Relaxed point defects in NaAl5BeLi4Mg4Zn5Te20 (P1)

Each is one defect in a periodic cell, named by the atoms that it adds and removes. Nearby atoms may have rearranged, and its site needn't be the most stable one. Unless it was free, the lattice is the bulk crystal's, which may come from another functional.

Na in place of one Be atom (Al10BeLi8Mg8Na3Te40Zn10, charge -1), relaxed in r2SCAN:
80
Lattice="-0.015 -0.0068 12.1692 -14.1186 -0.0279 0.019 -0.0279 -14.1391 0.0095" pbc="T T T"
Al -9.787 -12.806 0.025
Al -7.118 -7.089 0.043
Te -13.482 -9.394 1.446
Te -7.811 -12.027 1.536
Te -3.39 -10.645 1.504
Te -0.695 -4.762 1.465
Te -10.738 -3.57 1.532
Te -6.309 -2.142 1.507
Te -11.745 -13.438 1.574
Te -9.09 -7.849 1.582
Te -5.088 -6.369 1.552
Te -2.373 -0.708 1.617
Li -4.328 -8.566 3.038
Zn -5.647 -4.203 3.009
Zn -1.479 -2.773 2.999
Zn -11.251 -1.426 2.98
Zn -2.94 -12.713 3.105
Li -12.717 -11.399 3.053
Zn -8.496 -9.984 3.08
Na -14.072 -7.104 3.146
Li -9.747 -5.628 3.07
Li -7.107 -0.036 3.067
Te -0.787 -12.129 4.538
Te -6.398 -9.455 4.519
Te -7.693 -4.668 4.537
Te -3.498 -3.672 4.54
Te -13.439 -2.057 4.485
Te -5.012 -13.378 4.607
Te -10.621 -10.506 4.58
Te -2.333 -7.75 4.643
Te -9.244 -0.794 4.605
Te -11.716 -6.443 4.707
Al -0.058 -0.005 6.042
Mg -9.955 -12.706 6.13
Al -5.711 -11.342 6.115
Mg -1.522 -9.911 6.136
Na -7.047 -7.075 6.1
Mg -12.63 -4.284 6.129
Al -8.443 -2.776 6.123
Mg -4.25 -1.448 6.119
Al -11.276 -8.509 6.175
Al -2.837 -5.745 6.16
Te -12.182 -13.475 7.61
Te -13.347 -9.223 7.621
Te -0.775 -4.957 7.586
Te -2.009 -0.77 7.612
Te -3.749 -10.623 7.696
Te -10.406 -3.583 7.687
Te -6.508 -1.932 7.73
Te -7.687 -12.121 7.778
Te -9.322 -7.926 7.823
Te -4.786 -6.219 7.788
Li -2.919 -12.789 9.093
Zn -12.797 -11.341 9.079
Zn -4.24 -8.413 9.081
Li -0.067 -7.09 9.139
Zn -1.36 -2.882 9.111
Li -11.223 -1.426 9.099
Be -7.089 -14.138 9.196
Zn -8.499 -9.988 9.216
Zn -9.965 -5.745 9.208
Li -5.736 -4.134 9.177
Te -0.81 -11.862 10.444
Te -13.344 -2.293 10.485
Te -9.037 -0.596 10.534
Te -5.09 -13.595 10.557
Te -10.595 -10.813 10.614
Te -6.384 -9.11 10.625
Te -7.832 -5.114 10.647
Te -3.546 -3.37 10.578
Te -2.193 -7.877 10.676
Te -12.074 -6.301 10.694
Al -1.38 -9.956 12.086
Mg -2.921 -5.603 12.13
Al -12.779 -4.188 12.116
Mg -8.547 -2.862 12.142
Na -14.159 -14.148 12.187
Mg -5.621 -11.358 12.16
Mg -11.329 -8.553 12.18
Al -4.325 -1.434 12.156

Li in place of one Te atom (Al10Be2Li9Mg8Na2Te39Zn10, charge +1), relaxed in r2SCAN:
80
Lattice="-0.015 -0.0068 12.1692 -14.1186 -0.0279 0.019 -0.0279 -14.1391 0.0095" pbc="T T T"
Al -1.442 -9.736 0.042
Na -13.705 -0.292 0.03
Al -9.798 -12.704 0.053
Mg -11.267 -8.554 0.132
Mg -2.82 -5.594 0.127
Al -12.652 -4.295 0.071
Te -7.702 -12.093 1.524
Te -6.216 -2.084 1.493
Te -3.401 -10.635 1.606
Te -9.012 -7.794 1.631
Te -5.078 -6.358 1.605
Te -10.687 -3.434 1.613
Te -2.185 -0.731 1.591
Li -0.277 -11.979 1.665
Te -13.561 -9.083 1.723
Te -0.513 -5.019 1.738
Te -11.696 -13.104 1.832
Zn -7.875 -9.848 2.728
Zn -5.646 -4.16 3.007
Zn -1.408 -2.824 3.088
Zn -11.234 -1.274 3.096
Zn -2.879 -12.797 3.154
Li -4.271 -8.503 3.163
Be -14.055 -7.119 3.205
Li -9.928 -5.621 3.186
Li -7.103 -0.083 3.177
Li -12.284 -10.908 3.641
Te -1.989 -7.639 4.45
Te -7.78 -4.481 4.465
Te -13.389 -2.065 4.545
Te -4.958 -13.365 4.646
Te -0.675 -12.129 4.556
Te -12.018 -6.868 4.551
Te -3.492 -3.616 4.562
Te -6.393 -9.339 4.717
Te -9.317 -0.517 4.753
Mg -12.589 -4.484 5.993
Mg -10.16 -12.179 6.122
Mg -1.468 -9.867 6.099
Al -11.295 -9.193 6.063
Al -2.705 -5.692 6.081
Al -8.483 -2.628 6.128
Al -14.106 -0.052 6.149
Al -5.672 -11.35 6.18
Na -7.212 -6.824 6.152
Mg -4.23 -1.414 6.234
Te -4.696 -6.27 7.618
Te -0.706 -4.949 7.565
Te -10.433 -3.679 7.581
Te -12.155 -13.422 7.709
Te -3.65 -10.601 7.686
Te -13.415 -9.274 7.718
Te -9.469 -8 7.679
Te -1.956 -0.717 7.708
Te -7.714 -12.075 7.774
Te -6.538 -1.916 7.789
Zn -4.218 -8.394 9.042
Zn -9.957 -5.819 9.15
Li -5.621 -4.188 9.138
Zn -1.337 -2.9 9.116
Li -11.18 -1.511 9.07
Be -7.119 -14.1 9.223
Li -2.75 -12.685 9.248
Zn -12.868 -11.341 9.21
Zn -8.476 -9.902 9.166
Li -14.108 -7.075 9.186
Te -5.031 -13.589 10.516
Te -13.272 -2.519 10.492
Te -6.35 -9.069 10.6
Te -7.814 -5.102 10.585
Te -9.067 -0.551 10.605
Te -10.581 -10.734 10.655
Te -2.182 -7.79 10.677
Te -3.45 -3.422 10.654
Te -11.985 -6.374 10.776
Te -0.684 -11.848 10.896
Mg -5.547 -11.356 12.089
Al -4.224 -1.403 12.141
Al -7.08 -7.038 12.176
Mg -8.476 -2.848 12.152

Li in place of one Te atom (Al10Be2Li9Mg8Na2Te39Zn10, charge +3), relaxed in r2SCAN:
80
Lattice="-0.015 -0.0068 12.1692 -14.1186 -0.0279 0.019 -0.0279 -14.1391 0.0095" pbc="T T T"
Al -7.148 -7.042 0.03
Mg -2.966 -5.551 0.04
Al -4.376 -1.431 0.022
Mg -11.258 -8.472 0.067
Te -11.847 -13.472 1.383
Te -7.874 -12.026 1.51
Te -3.391 -10.688 1.486
Te -10.72 -3.571 1.535
Te -6.378 -2.123 1.52
Te -13.615 -9.091 1.648
Te -9.09 -7.784 1.634
Te -5.124 -6.349 1.603
Te -0.625 -4.97 1.624
Te -2.362 -0.778 1.612
Be -13.637 -6.906 2.629
Li -12.706 -11.53 2.91
Li -4.506 -8.673 2.915
Zn -11.231 -1.364 2.877
Zn -8.492 -9.97 3.007
Zn -5.85 -4.208 2.992
Zn -2.947 -12.785 3.105
Li -9.917 -5.625 3.111
Zn -1.466 -2.789 3.073
Li -7.163 -0.015 3.064
Te -13.425 -2.015 4.414
Te -10.691 -10.506 4.499
Te -6.456 -9.458 4.541
Te -12.208 -6.551 4.509
Te -7.856 -4.638 4.537
Te -3.593 -3.575 4.517
Te -5.042 -13.355 4.567
Te -0.8 -12.109 4.588
Te -9.313 -0.734 4.578
Li -13.647 -9.539 4.662
Na -7.12 -7.028 5.98
Mg -12.694 -4.191 6.019
Al -14.118 -0.063 6.037
Mg -9.982 -12.683 6.139
Al -5.75 -11.362 6.101
Al -11.264 -8.537 6.107
Al -8.514 -2.712 6.105
Mg -4.296 -1.315 6.177
Al -2.989 -5.091 6.516
Mg -1.16 -11.252 7.301
Te -13.412 -9.141 7.511
Te -3.795 -10.547 7.647
Te -0.745 -4.819 7.646
Te -10.504 -3.613 7.608
Te -1.988 -0.619 7.646
Te -12.214 -13.412 7.657
Te -9.375 -7.837 7.718
Te -4.827 -6.317 7.657
Te -6.556 -1.924 7.715
Te -7.722 -12.098 7.769
Zn -12.642 -11.182 9.08
Zn -8.51 -9.921 9.126
Zn -4.252 -8.424 9.137
Li -0.111 -7.04 9.124
Li -5.737 -4.155 9.12
Li -11.299 -1.466 9.098
Be -7.139 -14.138 9.181
Li -3.08 -12.694 9.244
Zn -10.001 -5.694 9.199
Zn -1.383 -2.727 9.24
Te -0.773 -11.614 10.378
Te -9.099 -0.587 10.469
Te -5.17 -13.613 10.595
Te -10.576 -10.7 10.633
Te -6.427 -9.061 10.6
Te -7.845 -5.096 10.6
Te -3.561 -3.365 10.612
Te -13.364 -2.305 10.615
Te -2.234 -7.735 10.665
Te -12.1 -6.334 10.68
Na -0.212 -14.031 12.008
Al -9.827 -12.81 12.125
Mg -5.697 -11.34 12.129
Al -1.512 -9.765 12.093
Al -12.727 -4.246 12.148
Mg -8.567 -2.835 12.085

Li in place of one Te atom (Al10Be2Li9Mg8Na2Te39Zn10, charge -1), relaxed in r2SCAN:
80
Lattice="-0.015 -0.0068 12.1692 -14.1186 -0.0279 0.019 -0.0279 -14.1391 0.0095" pbc="T T T"
Al -1.365 -9.85 0.043
Al -12.684 -4.234 0.042
Mg -11.179 -8.456 0.068
Al -7.196 -7.156 0.115
Mg -2.896 -5.636 0.132
Na -13.818 -0.159 0.293
Te -7.612 -12.089 1.419
Te -6.303 -2.167 1.491
Te -3.372 -10.686 1.551
Te -5.14 -6.406 1.619
Te -10.696 -3.477 1.59
Te -2.332 -0.775 1.596
Te -13.507 -8.96 1.67
Te -0.57 -4.986 1.696
Te -11.536 -13.164 1.817
Te -9.044 -8.024 1.767
Li -13.553 -11.555 2.419
Zn -5.739 -4.231 3.034
Li -4.215 -8.563 3.083
Li -9.911 -5.719 3.074
Zn -1.478 -2.824 3.068
Zn -11.165 -1.329 3.093
Li -7.154 -0.074 3.076
Zn -3 -12.829 3.151
Be -14.072 -7.034 3.191
Li -10.952 -9.875 3.438
Zn -8.486 -10.807 3.674
Te -1.989 -7.621 4.445
Te -6.273 -9.525 4.529
Te -12.083 -6.691 4.549
Te -7.808 -4.658 4.545
Te -13.428 -2.012 4.485
Te -0.865 -12.136 4.574
Te -3.537 -3.644 4.565
Te -5.045 -13.434 4.68
Te -9.266 -0.633 4.743
Mg -10.052 -11.881 5.589
Mg -12.62 -4.355 5.992
Al -14.126 -14.127 6.122
Mg -1.505 -9.859 6.121
Al -11.502 -9.078 6.074
Na -7.14 -7.143 6.056
Al -2.721 -5.692 6.096
Al -8.483 -2.713 6.115
Al -5.659 -11.343 6.2
Mg -4.224 -1.429 6.243
Te -12.043 -13.242 7.445
Te -9.526 -7.968 7.65
Te -4.714 -6.316 7.616
Te -0.72 -4.907 7.58
Te -10.464 -3.632 7.621
Te -7.752 -12.081 7.704
Te -3.644 -10.635 7.745
Te -1.925 -0.709 7.697
Te -13.545 -9.172 7.802
Te -6.533 -1.975 7.778
Li -11.282 -1.361 8.979
Be -7.142 -14.109 9.148
Zn -12.838 -11.323 9.12
Zn -8.536 -9.924 9.103
Zn -4.243 -8.424 9.078
Zn -9.95 -5.809 9.125
Li -0.102 -6.991 9.238
Li -5.68 -4.261 9.156
Zn -1.344 -2.865 9.152
Li -2.722 -12.714 9.286
Te -5.046 -13.648 10.474
Te -9.097 -0.569 10.509
Te -10.589 -10.74 10.645
Te -6.416 -9.08 10.574
Te -3.491 -3.464 10.638
Te -13.336 -2.346 10.582
Te -2.224 -7.853 10.747
Te -12.029 -6.298 10.726
Te -7.85 -5.181 10.653
Te -0.6 -11.896 10.831
Mg -5.523 -11.354 12.022
Mg -8.534 -2.853 12.085
Al -4.321 -1.464 12.132
Al -9.697 -12.729 12.188

Li in place of one Te atom (Al10Be2Li9Mg8Na2Te39Zn10, charge -3), loosely relaxed in r2SCAN:
80
Lattice="-0.015 -0.0068 12.1692 -14.1186 -0.0279 0.019 -0.0279 -14.1391 0.0095" pbc="T T T"
Al -1.382 -9.814 0.043
Al -12.711 -4.382 0.026
Al -4.244 -1.461 0.033
Al -9.872 -12.859 0.105
Mg -11.322 -8.488 0.117
Mg -2.823 -5.642 0.13
Te -10.612 -3.674 1.412
Te -6.313 -2.194 1.479
Te -7.827 -12.042 1.554
Te -3.388 -10.692 1.554
Te -9.054 -7.836 1.612
Te -5.142 -6.407 1.554
Te -11.699 -13.66 1.726
Te -13.554 -9.126 1.707
Te -0.551 -5.103 1.674
Te -2.306 -0.893 1.688
Li -12.726 -11.469 3.005
Zn -2.806 -12.848 3.103
Zn -8.472 -9.992 3.102
Li -4.24 -8.558 3.075
Be -14.075 -7.118 3.103
Li -9.96 -5.679 3.123
Zn -5.804 -4.273 3.059
Li -7.017 -0.06 3.06
Zn -11.363 -1.986 3.498
Zn -1.127 -2.84 3.624
Li -13.688 -0.826 3.591
Te -1.992 -7.67 4.429
Te -12.166 -6.499 4.511
Te -3.646 -3.703 4.527
Te -4.939 -13.419 4.634
Te -0.686 -12.375 4.609
Te -10.622 -10.554 4.563
Te -6.357 -9.46 4.553
Te -7.855 -4.721 4.584
Te -9.102 -0.764 4.617
Mg -13.068 -2.994 5.354
Mg -1.415 -10.007 5.942
Al -11.443 -8.503 6.011
Al -2.665 -5.648 6.038
Al -5.678 -11.391 6.116
Mg -10.013 -12.789 6.176
Na -7.015 -7.062 6.169
Al -8.49 -2.749 6.173
Mg -4.212 -1.488 6.223
Al -14.068 -0.502 6.279
Te -0.59 -4.682 7.284
Te -10.619 -3.592 7.452
Te -3.64 -10.616 7.6
Te -13.422 -9.217 7.593
Te -9.454 -7.907 7.671
Te -4.583 -6.298 7.661
Te -12.168 -13.401 7.806
Te -7.684 -12.118 7.783
Te -6.514 -1.979 7.805
Te -2.112 -0.687 7.855
Li -0.099 -6.903 8.94
Zn -4.174 -8.459 9.049
Zn -10.06 -5.665 9.036
Zn -8.579 -9.946 9.148
Li -5.608 -4.234 9.124
Zn -1.397 -2.915 9.098
Li -11.297 -1.529 9.135
Be -7.098 -14.147 9.226
Zn -12.744 -11.252 9.151
Li -2.875 -12.65 9.273
Te -6.391 -9.117 10.548
Te -7.825 -5.169 10.479
Te -9.069 -0.587 10.539
Te -5.101 -13.61 10.608
Te -0.705 -11.737 10.645
Te -12.074 -6.404 10.616
Te -13.407 -2.463 10.619
Te -10.584 -10.746 10.733
Te -2.169 -7.828 10.673
Te -3.503 -3.483 10.679
Mg -8.496 -2.911 12.03
Al -7.153 -7.095 12.142
Mg -5.647 -11.356 12.169
Na -14.087 -0.053 12.186

Li in place of one Te atom (Al10Be2Li9Mg8Na2Te39Zn10, charge +2, atomic moments summing to 0.3 μB), relaxed in r2SCAN:
80
Lattice="-0.015 -0.0068 12.1692 -14.1186 -0.0279 0.019 -0.0279 -14.1391 0.0095" pbc="T T T"
Al -9.789 -12.708 0.045
Al -1.438 -9.709 0.055
Mg -2.85 -5.59 0.097
Al -12.674 -4.306 0.057
Mg -11.272 -8.528 0.162
Te -7.683 -12.091 1.483
Te -6.221 -2.116 1.5
Li -0.287 -11.98 1.63
Te -3.407 -10.629 1.59
Te -9.01 -7.791 1.638
Te -5.074 -6.383 1.585
Te -10.696 -3.439 1.571
Te -2.173 -0.723 1.569
Te -13.566 -9.039 1.749
Te -0.557 -4.998 1.699
Te -11.687 -13.095 1.834
Zn -7.841 -9.847 2.684
Zn -5.636 -4.2 2.997
Zn -11.292 -1.299 3.018
Zn -2.89 -12.794 3.115
Li -9.881 -5.581 3.15
Zn -1.43 -2.814 3.057
Li -7.026 -0.06 3.108
Li -4.272 -8.509 3.156
Be -14.119 -7.041 3.171
Li -12.401 -10.926 3.597
Te -2.008 -7.608 4.434
Te -0.7 -12.097 4.541
Te -12.099 -6.588 4.501
Te -7.707 -4.665 4.494
Te -3.489 -3.611 4.543
Te -13.411 -2.01 4.512
Te -4.94 -13.396 4.632
Te -9.21 -0.78 4.609
Te -6.379 -9.38 4.696
Al -5.619 -11.374 6.144
Mg -1.522 -9.84 6.058
Al -11.535 -8.646 6.114
Al -2.702 -5.668 6.075
Mg -12.63 -4.3 6.051
Al -8.409 -2.805 6.117
Al -0.035 -0.002 6.097
Na -7.139 -6.951 6.218
Mg -4.218 -1.435 6.229
Mg -9.788 -13.179 6.606
Te -4.67 -6.249 7.638
Te -0.715 -4.92 7.572
Te -10.415 -3.645 7.61
Te -3.644 -10.603 7.689
Te -13.511 -9.222 7.739
Te -9.51 -7.945 7.677
Te -1.966 -0.706 7.706
Te -12.236 -13.417 7.756
Te -6.52 -1.932 7.776
Te -7.598 -12.069 7.865
Zn -4.223 -8.389 9.029
Li -5.622 -4.185 9.139
Zn -1.367 -2.89 9.121
Li -11.219 -1.515 9.13
Zn -12.824 -11.255 9.247
Zn -8.531 -9.871 9.174
Li -0.031 -6.984 9.211
Zn -9.963 -5.768 9.191
Be -7.047 -14.127 9.267
Li -2.722 -12.678 9.255
Te -4.984 -13.612 10.537
Te -13.297 -2.528 10.493
Te -6.381 -9.049 10.566
Te -7.808 -5.088 10.585
Te -3.47 -3.417 10.648
Te -9.056 -0.542 10.58
Te -10.582 -10.711 10.672
Te -2.201 -7.789 10.68
Te -11.991 -6.38 10.775
Te -0.66 -11.806 10.888
Mg -5.535 -11.34 12.042
Mg -8.473 -2.84 12.139
Al -7.088 -7.028 12.172
Al -4.223 -1.425 12.162
Na -13.718 -0.283 12.17

Li in place of one Te atom (Al10Be2Li9Mg8Na2Te39Zn10, charge -2, atomic moments summing to 0.4 μB), relaxed in r2SCAN:
80
Lattice="-0.015 -0.0068 12.1692 -14.1186 -0.0279 0.019 -0.0279 -14.1391 0.0095" pbc="T T T"
Al -4.241 -1.468 0.033
Al -9.843 -12.859 0.085
Al -1.403 -9.822 0.06
Mg -11.323 -8.497 0.145
Mg -2.888 -5.663 0.076
Te -10.656 -3.703 1.497
Te -6.293 -2.191 1.504
Te -7.839 -12.056 1.573
Te -3.399 -10.713 1.574
Te -9.056 -7.838 1.627
Te -5.147 -6.409 1.564
Te -0.579 -5.181 1.612
Te -11.774 -13.612 1.669
Te -13.562 -9.139 1.714
Te -2.284 -0.913 1.7
Zn -2.834 -12.87 3.123
Li -12.753 -11.443 3.057
Zn -8.479 -9.991 3.113
Li -4.245 -8.567 3.083
Be -14.077 -7.152 3.122
Zn -5.701 -4.247 3.081
Li -7.077 -0.085 3.09
Li -9.912 -5.715 3.199
Zn -11.328 -1.743 3.191
Zn -0.956 -3.009 3.352
Li -13.808 -0.71 3.554
Te -1.995 -7.675 4.438
Te -12.174 -6.494 4.512
Te -3.501 -3.674 4.496
Te -4.968 -13.44 4.64
Te -0.704 -12.368 4.634
Te -10.63 -10.55 4.574
Te -6.364 -9.473 4.557
Te -7.772 -4.708 4.587
Te -9.229 -0.793 4.629
Mg -13.13 -2.956 5.377
Mg -1.431 -9.986 5.976
Al -11.447 -8.494 6.021
Al -2.646 -5.647 6.045
Al -5.682 -11.396 6.122
Mg -10.007 -12.751 6.204
Na -7.005 -7.079 6.174
Al -8.49 -2.777 6.171
Mg -4.172 -1.495 6.214
Al -13.972 -0.412 6.327
Te -0.568 -4.689 7.294
Te -10.634 -3.608 7.417
Te -3.652 -10.621 7.608
Te -13.423 -9.204 7.605
Te -9.45 -7.911 7.672
Te -4.579 -6.277 7.664
Te -7.679 -12.124 7.799
Te -6.514 -1.969 7.777
Te -2.051 -0.691 7.833
Te -12.128 -13.376 7.87
Zn -4.185 -8.455 9.037
Li -0.1 -6.899 8.959
Zn -10.071 -5.681 9.03
Li -5.641 -4.227 9.13
Zn -1.383 -2.921 9.094
Li -11.276 -1.557 9.136
Zn -12.76 -11.214 9.182
Zn -8.572 -9.943 9.156
Be -7.058 -0.021 9.226
Li -2.867 -12.66 9.259
Te -7.864 -5.151 10.512
Te -5.088 -13.614 10.612
Te -0.718 -11.73 10.649
Te -6.395 -9.112 10.557
Te -12.066 -6.416 10.632
Te -13.389 -2.479 10.618
Te -9.06 -0.616 10.557
Te -10.581 -10.745 10.744
Te -2.181 -7.848 10.667
Te -3.508 -3.47 10.657
Mg -8.503 -2.915 12.098
Na -0.03 -0.052 12.104
Mg -5.655 -11.36 12.178
Al -7.161 -7.093 12.153
Al -12.74 -4.407 12.185

Mg in place of one Te atom (Al10Be2Li8Mg9Na2Te39Zn10, charge +2), relaxed in r2SCAN:
80
Lattice="-0.015 -0.0068 12.1692 -14.1186 -0.0279 0.019 -0.0279 -14.1391 0.0095" pbc="T T T"
Al -1.433 -9.727 0.048
Al -12.673 -4.299 0.046
Na -13.683 -0.264 0.045
Al -9.768 -12.67 0.06
Mg -11.253 -8.516 0.139
Mg -2.852 -5.588 0.092
Te -7.685 -12.068 1.528
Te -6.234 -2.131 1.488
Te -3.398 -10.62 1.597
Te -9.019 -7.779 1.647
Te -5.084 -6.382 1.569
Te -10.703 -3.41 1.567
Te -2.174 -0.722 1.572
Li -0.308 -11.956 1.651
Te -0.555 -4.997 1.691
Te -13.538 -9.043 1.765
Te -11.676 -13.036 1.896
Zn -7.87 -9.823 2.735
Zn -5.649 -4.206 2.999
Zn -2.885 -12.788 3.102
Zn -1.433 -2.819 3.058
Zn -11.285 -1.291 3.058
Li -7.006 -0.074 3.111
Li -4.271 -8.49 3.153
Be -14.099 -7.018 3.188
Li -9.909 -5.563 3.163
Mg -12.209 -10.799 3.822
Te -2.005 -7.603 4.434
Te -12.096 -6.609 4.51
Te -7.71 -4.679 4.505
Te -3.497 -3.613 4.541
Te -13.414 -2.014 4.519
Te -4.921 -13.382 4.638
Te -0.675 -12.08 4.564
Te -9.196 -0.773 4.617
Te -6.365 -9.353 4.714
Al -11.548 -8.925 5.869
Mg -12.624 -4.335 6.039
Al -5.62 -11.36 6.147
Mg -1.518 -9.808 6.106
Al -2.702 -5.666 6.077
Al -8.411 -2.813 6.123
Al -0.014 -0.011 6.115
Mg -4.221 -1.437 6.231
Na -7.151 -6.942 6.284
Mg -9.819 -13.081 6.531
Te -9.577 -8.047 7.551
Te -0.716 -4.907 7.57
Te -10.419 -3.663 7.605
Te -3.649 -10.603 7.7
Te -13.475 -9.203 7.713
Te -4.655 -6.245 7.659
Te -1.968 -0.687 7.703
Te -12.22 -13.426 7.766
Te -7.602 -12.082 7.848
Te -6.524 -1.934 7.785
Zn -4.23 -8.393 9.049
Zn -8.544 -9.87 9.117
Zn -9.997 -5.87 9.09
Zn -1.366 -2.877 9.113
Li -11.204 -1.53 9.132
Zn -12.842 -11.235 9.213
Li -0.032 -6.999 9.177
Li -5.639 -4.187 9.155
Be -7.06 -14.125 9.27
Li -2.732 -12.673 9.271
Te -4.999 -13.602 10.55
Te -7.855 -5.137 10.54
Te -13.304 -2.504 10.498
Te -6.401 -9.063 10.556
Te -3.469 -3.409 10.643
Te -9.064 -0.53 10.606
Te -10.583 -10.707 10.662
Te -2.188 -7.796 10.686
Te -12.009 -6.38 10.756
Te -0.646 -11.818 10.891
Mg -5.549 -11.331 12.059
Mg -8.48 -2.87 12.107
Al -7.102 -7.039 12.16
Al -4.231 -1.424 12.161

Mg in place of one Te atom (Al10Be2Li8Mg9Na2Te39Zn10, charge +4), relaxed in r2SCAN:
80
Lattice="-0.015 -0.0068 12.1692 -14.1186 -0.0279 0.019 -0.0279 -14.1391 0.0095" pbc="T T T"
Al -1.51 -9.61 0.012
Al -7.083 -7.113 0.066
Mg -2.915 -5.637 0.092
Al -12.643 -4.425 0.052
Mg -11.232 -8.576 0.252
Te -12.008 -13.436 1.439
Mg -0.645 -12.22 1.403
Te -6.241 -2.128 1.543
Te -7.904 -12.105 1.597
Te -3.365 -10.781 1.552
Te -5.072 -6.435 1.625
Te -10.661 -3.606 1.578
Te -2.186 -0.74 1.559
Te -13.634 -9.166 1.725
Te -8.999 -7.845 1.701
Te -0.539 -5.11 1.691
Zn -1.852 -3.101 2.714
Zn -10.901 -1.306 2.684
Zn -5.715 -4.261 2.984
Zn -8.345 -9.984 3.112
Li -4.217 -8.61 3.059
Li -7.196 -0.108 3.129
Li -12.489 -11.338 3.214
Be -14.134 -7.176 3.217
Li -9.834 -5.689 3.168
Zn -3.021 -12.919 3.27
Te -2.042 -7.666 4.407
Te -0.758 -12.159 4.539
Te -6.25 -9.502 4.542
Te -12.061 -6.711 4.467
Te -7.745 -4.695 4.514
Te -10.46 -10.565 4.65
Te -3.564 -3.658 4.558
Te -5.078 -13.466 4.671
Te -9.381 -0.792 4.699
Na -7.089 -7.124 6.021
Al -2.787 -5.763 6.046
Mg -1.522 -9.806 6.081
Al -8.441 -2.835 6.113
Al -5.665 -11.37 6.172
Al -11.344 -8.642 6.164
Mg -4.295 -1.463 6.229
Mg -9.929 -12.701 6.278
Mg -12.473 -4.866 6.425
Al -0.241 -13.657 6.59
Te -0.815 -4.956 7.534
Te -4.747 -6.301 7.61
Te -3.641 -10.629 7.678
Te -13.409 -9.249 7.66
Te -9.381 -7.909 7.738
Te -10.379 -3.696 7.681
Te -7.647 -12.116 7.839
Te -6.56 -1.961 7.776
Te -2.025 -0.797 7.788
Te -12.171 -13.428 7.878
Zn -4.299 -8.435 9.021
Li -5.661 -4.226 9.103
Li -11.175 -1.566 9.135
Be -7.111 -14.148 9.23
Zn -8.468 -9.923 9.167
Li -0.026 -7.046 9.171
Zn -1.361 -3.019 9.229
Li -2.876 -12.686 9.274
Zn -12.703 -11.188 9.266
Zn -9.897 -5.819 9.293
Te -13.209 -2.733 10.413
Te -5.085 -13.596 10.561
Te -6.368 -9.129 10.627
Te -2.25 -7.747 10.608
Te -7.75 -5.156 10.645
Te -9.068 -0.601 10.578
Te -10.544 -10.696 10.699
Te -3.515 -3.433 10.672
Te -0.731 -11.662 10.752
Te -11.988 -6.503 10.784
Na -14.095 -0.332 11.502
Mg -8.443 -2.898 12.122
Al -4.327 -1.418 12.127
Al -9.855 -12.772 12.158
Mg -5.733 -11.417 12.176

Mg in place of one Te atom (Al10Be2Li8Mg9Na2Te39Zn10, charge -2), relaxed in r2SCAN:
80
Lattice="-0.015 -0.0068 12.1692 -14.1186 -0.0279 0.019 -0.0279 -14.1391 0.0095" pbc="T T T"
Al -1.397 -9.779 0.044
Al -12.721 -4.346 0.039
Al -9.872 -12.839 0.078
Mg -11.332 -8.466 0.11
Mg -2.87 -5.629 0.108
Te -10.614 -3.659 1.44
Te -7.85 -12.028 1.549
Te -6.323 -2.178 1.466
Te -3.398 -10.672 1.552
Te -9.063 -7.827 1.599
Te -5.155 -6.397 1.552
Te -2.347 -0.868 1.601
Te -11.727 -13.627 1.721
Te -13.568 -9.081 1.706
Te -0.593 -5.067 1.672
Li -12.746 -11.421 2.998
Zn -5.776 -4.247 3.034
Li -7.007 -0.044 3.037
Zn -2.838 -12.847 3.059
Zn -8.49 -9.974 3.095
Li -4.253 -8.544 3.075
Be -14.093 -7.081 3.107
Li -9.927 -5.677 3.128
Zn -1.219 -2.88 3.44
Zn -11.248 -1.924 3.453
Mg -13.654 -0.956 3.68
Te -1.991 -7.67 4.424
Te -6.373 -9.446 4.54
Te -12.184 -6.412 4.503
Te -3.608 -3.687 4.515
Te -4.939 -13.414 4.623
Te -0.679 -12.459 4.572
Te -10.652 -10.499 4.554
Te -7.821 -4.686 4.574
Te -9.089 -0.738 4.608
Mg -12.947 -3.146 5.434
Mg -1.407 -10.022 5.92
Al -11.459 -8.444 6.014
Al -2.664 -5.656 6.035
Mg -10.021 -12.741 6.15
Al -5.687 -11.375 6.096
Na -7.025 -7.047 6.151
Al -8.468 -2.73 6.163
Mg -4.204 -1.468 6.216
Al -14.029 -0.56 6.419
Te -0.603 -4.672 7.296
Te -10.607 -3.562 7.446
Te -3.638 -10.61 7.57
Te -13.438 -9.199 7.574
Te -4.592 -6.291 7.642
Te -9.466 -7.88 7.668
Te -12.149 -13.378 7.82
Te -7.699 -12.096 7.76
Te -6.512 -1.957 7.798
Te -2.112 -0.683 7.884
Li -0.112 -6.893 8.947
Zn -4.174 -8.454 9.027
Zn -10.076 -5.658 9.04
Zn -8.585 -9.927 9.141
Li -5.637 -4.235 9.095
Zn -1.417 -2.919 9.129
Li -11.3 -1.515 9.145
Be -7.121 -14.118 9.202
Zn -12.764 -11.218 9.151
Li -2.881 -12.617 9.276
Te -6.398 -9.098 10.531
Te -7.849 -5.149 10.474
Te -9.081 -0.578 10.531
Te -5.131 -13.573 10.574
Te -0.714 -11.699 10.645
Te -12.093 -6.366 10.627
Te -13.413 -2.443 10.622
Te -10.599 -10.726 10.721
Te -2.185 -7.805 10.664
Te -3.541 -3.479 10.652
Mg -8.504 -2.895 12.028
Al -7.164 -7.08 12.131
Al -4.312 -1.446 12.137
Na -14.132 -14.165 12.156
Mg -5.665 -11.331 12.167
